Relaxed structures: Si0.5Ge0.5/Si0.625Ge0.375 on Si0.25Ge0.75(001)

Each layer is strained to the substrate's lattice, and an alloy is one quasirandom cell.

A superlattice of the two layers (Ge38Si58), relaxed in r2SCAN:
96
Lattice="7.9139 0 0 0 7.9139 0 0 0 32.779" pbc="T T T"
Ge 0.011 0.008 0.71
Ge 3.945 0.005 0.684
Si 0.004 3.95 0.686
Si 3.953 3.952 0.662
Si 5.926 3.932 1.999
Si 1.988 3.973 2.008
Si 5.926 0.025 2.06
Si 1.988 7.898 2.081
Ge 2.006 1.998 3.401
Si 5.908 1.995 3.377
Si 2.005 5.917 3.379
Ge 5.91 5.919 3.383
Si 3.991 2.01 4.762
Ge 7.878 2.011 4.772
Ge 0.032 5.903 4.768
Si 3.928 5.904 4.756
Si 3.959 3.958 6.106
Ge 3.959 7.913 6.106
Ge -0.001 -0.001 6.171
Si 7.913 3.958 6.167
Ge 1.996 3.925 7.509
Ge 5.918 3.99 7.51
Ge 1.999 0.031 7.572
Ge 5.916 7.882 7.573
Si 2.012 1.998 8.945
Ge 5.904 1.999 8.944
Ge 2.011 5.916 8.945
Si 5.903 5.915 8.944
Ge 0.032 2.013 10.317
Si 3.93 2.012 10.32
Si 3.987 5.902 10.318
Ge 7.881 5.901 10.315
Si 0 3.958 11.727
Si 3.958 3.958 11.68
Ge 3.961 7.913 11.665
Ge 7.911 7.913 11.717
Si 5.925 3.927 13.032
Si 1.99 3.99 13.028
Si 5.922 0.029 13.069
Si 1.992 7.881 13.053
Ge 2.005 1.979 14.375
Si 5.911 1.986 14.404
Si 2.004 5.935 14.398
Ge 5.91 5.927 14.398
Si 3.971 1.979 15.753
Ge 7.899 1.979 15.783
Ge 0.03 5.935 15.794
Si 3.93 5.935 15.765
Ge 3.954 0.006 17.14
Ge 3.925 3.951 17.129
Si 0.003 0.006 17.168
Si 0.031 3.952 17.157
Si 1.953 0.009 18.513
Si 5.961 0.019 18.502
Si 1.953 3.947 18.528
Ge 5.962 3.936 18.507
Si 1.966 5.943 19.839
Si 1.965 1.97 19.862
Si 5.949 1.951 19.871
Ge 5.947 5.963 19.888
Si 0.001 1.968 21.223
Si 3.956 1.967 21.165
Si 0.041 5.943 21.233
Si 3.916 5.944 21.185
Si 0.029 3.958 22.543
Ge 3.925 3.951 22.534
Ge 3.947 0.002 22.565
Si 0.007 7.909 22.571
Si 1.95 0.024 23.921
Si 1.951 3.932 23.921
Ge 5.962 3.989 23.917
Si 5.961 7.883 23.917
Ge 5.953 1.95 25.282
Si 1.961 1.972 25.254
Ge 1.988 5.941 25.277
Si 5.926 5.964 25.305
Ge 3.918 1.967 26.635
Si 3.974 5.947 26.643
Ge 0.041 1.969 26.7
Ge 7.894 5.947 26.706
Ge 3.927 3.982 28.023
Si 0.01 0.004 28.097
Si 0.029 3.955 28.056
Ge 3.947 7.89 28.066
Si 5.957 0.029 29.418
Ge 5.959 3.928 29.401
Si 1.957 3.969 29.421
Si 1.956 7.903 29.448
Si 1.974 1.987 30.749
Si 5.939 1.96 30.787
Si 1.968 5.927 30.78
Ge 5.947 5.956 30.781
Si 0.012 1.998 32.105
Si 3.945 1.999 32.088
Si 0.023 5.916 32.14
Si 3.935 5.915 32.112
